Relaxed structures from a DFT study of the reaction NH2* + H* → NH3(g) (recombinative desorption) at an adatom and the nearest rest atom (N-H and Al-NH2) on otherwise H-covered AlN(0001)-2×2 with N adatoms

They can include metastable forms, forms that only their symmetry keeps from distorting, and reference structures, such as a clean host or a free molecule. Many lattices were held, and may come from another functional. Learned potentials proposed many of the starting structures, and made any amorphous part.

A slab (48 Al, 3 B, 9 F, 16 H and 52 N atoms), relaxed in r2SCAN+rVV10 with the first 45 atoms held:
128
Lattice="10.7519 0 0 -5.3759 9.3114 0 0 0 25" pbc="T T F"
F 3.006 1.156 6
F 8.248 2.026 6
F -0.502 3.026 6
F -2.37 4.259 6
F 2.872 5.129 6
F 4.874 6.13 6
F 3.006 7.363 6
F -2.504 8.233 6
F -0.502 9.234 6
B 3.584 0 6.457
B -1.792 3.104 6.457
B 3.584 6.208 6.457
H 8.96 0 6.987
H 0.896 1.552 6.987
H 6.272 1.552 6.987
H 3.584 3.104 6.987
H 0.896 4.656 6.987
H 6.272 4.656 6.987
H -1.792 6.208 6.987
H -4.48 7.76 6.987
H 0.896 7.76 6.987
N 3.584 0 7.997
N 8.96 0 7.997
N 0.896 1.552 7.997
N 6.272 1.552 7.997
N -1.792 3.104 7.997
N 3.584 3.104 7.997
N 0.896 4.656 7.997
N 6.272 4.656 7.997
N -1.792 6.208 7.997
N 3.584 6.208 7.997
N -4.48 7.76 7.997
N 0.896 7.76 7.997
Al 1.792 0 8.585
Al 7.168 0 8.585
Al -0.896 1.552 8.585
Al 4.48 1.552 8.585
Al 1.792 3.104 8.585
Al 7.168 3.104 8.585
Al -0.896 4.656 8.585
Al 4.48 4.656 8.585
Al -3.584 6.208 8.585
Al 1.792 6.208 8.585
Al -0.896 7.76 8.585
Al 4.48 7.76 8.585
N 7.173 0.007 10.467
N 9.852 1.546 10.473
N 4.485 1.559 10.46
N 1.795 3.111 10.466
N 7.165 3.097 10.474
N 4.477 4.65 10.471
N -0.895 4.662 10.463
N -3.58 6.212 10.466
N 1.788 6.203 10.473
N -0.899 7.753 10.471
N 4.482 7.768 10.463
N -3.588 9.304 10.473
Al 3.593 0.012 11.08
Al 0.894 1.551 11.065
Al 6.258 1.553 11.103
Al -1.784 3.114 11.086
Al 3.594 3.092 11.099
Al 0.88 4.66 11.096
Al 6.27 4.652 11.066
Al -1.784 6.198 11.102
Al 3.591 6.218 11.082
Al 0.894 7.76 11.066
Al 6.256 7.759 11.097
Al 3.594 9.303 11.106
N 0.898 1.555 12.915
N 6.27 4.654 12.918
N 0.894 7.767 12.918
N 3.598 0.024 12.974
N 6.248 1.552 12.99
N -1.775 3.123 12.987
N 3.597 3.082 12.984
N 0.868 4.663 12.981
N -1.781 6.19 12.992
N 3.597 6.228 12.981
N 6.244 7.753 12.981
N 3.599 9.295 12.998
Al 1.788 0.006 13.524
Al 1.786 3.101 13.53
Al 7.164 3.115 13.542
Al 1.785 6.226 13.534
Al 7.158 6.192 13.541
Al 1.786 9.302 13.549
Al -0.872 1.555 13.561
Al 4.491 4.653 13.55
Al -0.885 7.769 13.551
Al 4.479 1.552 13.714
Al -0.898 4.658 13.706
Al 4.479 7.757 13.705
N 1.768 0.01 15.359
N -0.829 1.555 15.416
N 1.768 3.098 15.363
N 7.157 3.134 15.385
N 4.508 4.644 15.396
N 7.145 6.167 15.382
N 1.77 6.252 15.376
N -0.868 7.777 15.397
N 1.779 9.284 15.39
N 4.484 1.555 15.812
N -0.9 4.665 15.83
N 4.476 7.755 15.83
Al 0.955 1.554 15.998
Al 6.267 4.648 16.019
Al 0.891 7.768 16.019
Al 8.872 0.163 16.146
Al 6.456 1.555 16.136
Al 8.872 2.946 16.146
Al 1.075 4.672 16.121
Al 3.483 6.042 16.136
Al -1.893 6.379 16.137
Al -4.301 7.748 16.122
Al 3.469 3.246 16.166
Al -1.908 9.175 16.167
N 8.066 1.555 17.334
N 2.664 4.663 17.331
N -2.712 7.76 17.332
H 6.278 4.647 17.652
H 0.902 7.757 17.652
N 1.435 1.551 17.777
H 8.05 1.556 18.348
H 2.68 4.695 18.345
H -2.695 7.728 18.346
H 1.382 0.734 18.374
H 1.383 2.368 18.374

A slab (48 Al, 3 B, 9 F, 16 H and 52 N atoms), relaxed in r2SCAN+rVV10 with the first 45 atoms held:
128
Lattice="10.7519 0 0 -5.3759 9.3114 0 0 0 25" pbc="T T F"
F 3.006 1.156 6
F 8.248 2.026 6
F -0.502 3.026 6
F -2.37 4.259 6
F 2.872 5.129 6
F 4.874 6.13 6
F 3.006 7.363 6
F -2.504 8.233 6
F -0.502 9.234 6
B 3.584 0 6.457
B -1.792 3.104 6.457
B 3.584 6.208 6.457
H 8.96 0 6.987
H 0.896 1.552 6.987
H 6.272 1.552 6.987
H 3.584 3.104 6.987
H 0.896 4.656 6.987
H 6.272 4.656 6.987
H -1.792 6.208 6.987
H -4.48 7.76 6.987
H 0.896 7.76 6.987
N 3.584 0 7.997
N 8.96 0 7.997
N 0.896 1.552 7.997
N 6.272 1.552 7.997
N -1.792 3.104 7.997
N 3.584 3.104 7.997
N 0.896 4.656 7.997
N 6.272 4.656 7.997
N -1.792 6.208 7.997
N 3.584 6.208 7.997
N -4.48 7.76 7.997
N 0.896 7.76 7.997
Al 1.792 0 8.585
Al 7.168 0 8.585
Al -0.896 1.552 8.585
Al 4.48 1.552 8.585
Al 1.792 3.104 8.585
Al 7.168 3.104 8.585
Al -0.896 4.656 8.585
Al 4.48 4.656 8.585
Al -3.584 6.208 8.585
Al 1.792 6.208 8.585
Al -0.896 7.76 8.585
Al 4.48 7.76 8.585
N 7.171 0.007 10.464
N 9.852 1.546 10.472
N 4.485 1.561 10.462
N 1.796 3.11 10.466
N 7.162 3.098 10.473
N 4.476 4.648 10.474
N -0.891 4.665 10.462
N -3.58 6.214 10.464
N 1.788 6.2 10.474
N -0.898 7.752 10.473
N 4.483 7.766 10.46
N -3.587 9.305 10.472
Al 3.594 0.012 11.077
Al 0.896 1.552 11.064
Al 6.259 1.552 11.102
Al -1.787 3.118 11.077
Al 3.591 3.092 11.105
Al 0.883 4.655 11.105
Al 6.27 4.657 11.066
Al -1.785 6.197 11.102
Al 3.591 6.22 11.083
Al 0.898 7.759 11.066
Al 6.257 7.76 11.099
Al 3.592 9.299 11.099
N 0.897 1.554 12.915
N 6.271 4.664 12.917
N 0.904 7.763 12.917
N 3.606 0.024 12.97
N 6.251 1.551 12.991
N -1.782 3.134 12.97
N 3.591 3.082 12.998
N 0.874 4.651 12.998
N -1.782 6.189 12.991
N 3.598 6.231 12.979
N 6.247 7.759 12.984
N 3.596 9.289 12.984
Al 1.794 0.009 13.524
Al -0.889 1.558 13.524
Al 7.161 3.122 13.534
Al 4.492 4.66 13.541
Al 1.79 6.22 13.541
Al -0.876 7.763 13.534
Al 1.781 3.084 13.566
Al 7.158 6.203 13.557
Al 1.793 9.3 13.557
Al 4.483 1.551 13.705
Al -0.898 4.658 13.705
Al 4.481 7.761 13.714
N 1.801 0.028 15.358
N -0.876 1.574 15.358
N 1.76 3.047 15.421
N 7.146 3.149 15.375
N 4.512 4.656 15.383
N 1.776 6.235 15.383
N 7.143 6.194 15.402
N -0.846 7.763 15.375
N 1.793 9.282 15.402
N 4.491 1.556 15.829
N -0.898 4.667 15.829
N 4.48 7.76 15.811
Al 0.867 1.501 15.996
Al 6.268 4.665 16.018
Al 0.907 7.761 16.018
Al 6.471 1.56 16.136
Al 8.861 2.961 16.12
Al 3.492 3.264 16.145
Al 1.081 4.657 16.145
Al 3.495 6.053 16.135
Al -1.884 6.384 16.136
Al -1.866 9.155 16.12
Al 8.901 0.174 16.167
Al -4.3 7.795 16.167
N 8.077 1.581 17.331
N 2.691 4.66 17.333
N -2.669 7.785 17.331
H 6.261 4.645 17.651
H 0.892 7.745 17.651
N 0.618 1.069 17.771
H 8.039 1.584 18.345
H 2.699 4.674 18.347
H -2.647 7.754 18.345
H 1.351 0.704 18.368
H -0.064 1.521 18.369

A slab (48 Al, 3 B, 9 F, 16 H and 52 N atoms), relaxed in r2SCAN+rVV10 with the first 45 atoms held:
128
Lattice="10.7519 0 0 -5.3759 9.3114 0 0 0 25" pbc="T T F"
F 3.006 1.156 6
F 8.248 2.026 6
F -0.502 3.026 6
F -2.37 4.259 6
F 2.872 5.129 6
F 4.874 6.13 6
F 3.006 7.363 6
F -2.504 8.233 6
F -0.502 9.234 6
B 3.584 0 6.457
B -1.792 3.104 6.457
B 3.584 6.208 6.457
H 8.96 0 6.987
H 0.896 1.552 6.987
H 6.272 1.552 6.987
H 3.584 3.104 6.987
H 0.896 4.656 6.987
H 6.272 4.656 6.987
H -1.792 6.208 6.987
H -4.48 7.76 6.987
H 0.896 7.76 6.987
N 3.584 0 7.997
N 8.96 0 7.997
N 0.896 1.552 7.997
N 6.272 1.552 7.997
N -1.792 3.104 7.997
N 3.584 3.104 7.997
N 0.896 4.656 7.997
N 6.272 4.656 7.997
N -1.792 6.208 7.997
N 3.584 6.208 7.997
N -4.48 7.76 7.997
N 0.896 7.76 7.997
Al 1.792 0 8.585
Al 7.168 0 8.585
Al -0.896 1.552 8.585
Al 4.48 1.552 8.585
Al 1.792 3.104 8.585
Al 7.168 3.104 8.585
Al -0.896 4.656 8.585
Al 4.48 4.656 8.585
Al -3.584 6.208 8.585
Al 1.792 6.208 8.585
Al -0.896 7.76 8.585
Al 4.48 7.76 8.585
N 7.173 0.007 10.466
N 9.851 1.544 10.474
N 4.484 1.558 10.46
N 1.795 3.109 10.468
N 7.164 3.097 10.473
N -0.893 4.663 10.46
N 4.478 4.652 10.469
N -3.581 6.215 10.466
N 1.789 6.203 10.469
N -0.899 7.753 10.473
N 4.484 7.766 10.463
N -3.588 9.303 10.474
Al 3.591 0.012 11.082
Al 0.894 1.547 11.064
Al 6.257 1.553 11.101
Al -1.785 3.116 11.082
Al 3.598 3.096 11.097
Al 0.881 4.664 11.097
Al 6.27 4.656 11.065
Al -1.784 6.196 11.101
Al 3.59 6.219 11.087
Al 0.897 7.758 11.066
Al 6.255 7.759 11.106
Al 3.592 9.297 11.106
N 0.893 1.546 12.918
N 6.275 4.66 12.915
N 0.898 7.764 12.915
N 3.595 0.025 12.981
N 6.246 1.552 12.988
N -1.776 3.126 12.981
N 3.605 3.089 12.979
N 0.873 4.667 12.979
N -1.779 6.185 12.988
N 3.596 6.229 12.981
N 6.243 7.756 12.998
N 3.595 9.285 12.998
Al 1.789 0.004 13.535
Al -0.891 1.551 13.535
Al 1.792 3.104 13.508
Al 7.16 3.119 13.532
Al 7.163 6.193 13.546
Al -0.879 7.761 13.532
Al 1.782 9.3 13.546
Al 4.497 4.665 13.559
Al 1.791 6.227 13.559
Al 4.476 1.56 13.713
Al -0.887 4.657 13.713
Al 4.471 7.744 13.736
N 1.767 3.061 15.33
N 1.774 0.027 15.397
N -0.863 1.55 15.397
N 7.152 3.133 15.375
N 4.547 4.668 15.395
N 7.16 6.182 15.387
N 1.769 6.271 15.395
N -0.862 7.761 15.375
N 1.773 9.292 15.387
N 4.479 1.553 15.821
N -0.895 4.655 15.821
Al 0.905 1.568 15.869
N 4.481 7.761 15.857
Al 6.287 4.658 16.025
Al 0.891 7.773 16.025
Al 8.86 0.142 16.142
Al 6.454 1.559 16.127
Al 8.859 2.965 16.126
Al -1.877 6.369 16.127
Al -4.307 7.744 16.142
Al -1.862 9.154 16.126
Al 3.471 3.314 16.163
Al 1.134 4.663 16.164
Al 3.443 5.963 16.253
N 8.104 1.563 17.339
N 2.638 4.569 17.312
N -2.699 7.8 17.339
H 6.388 4.651 17.651
H 0.834 7.857 17.651
N 1.033 1.79 17.89
H 1.548 2.68 18.071
H 7.996 1.566 18.349
H -2.641 7.708 18.349
H 1.543 1.039 18.355
H 0.127 1.857 18.355
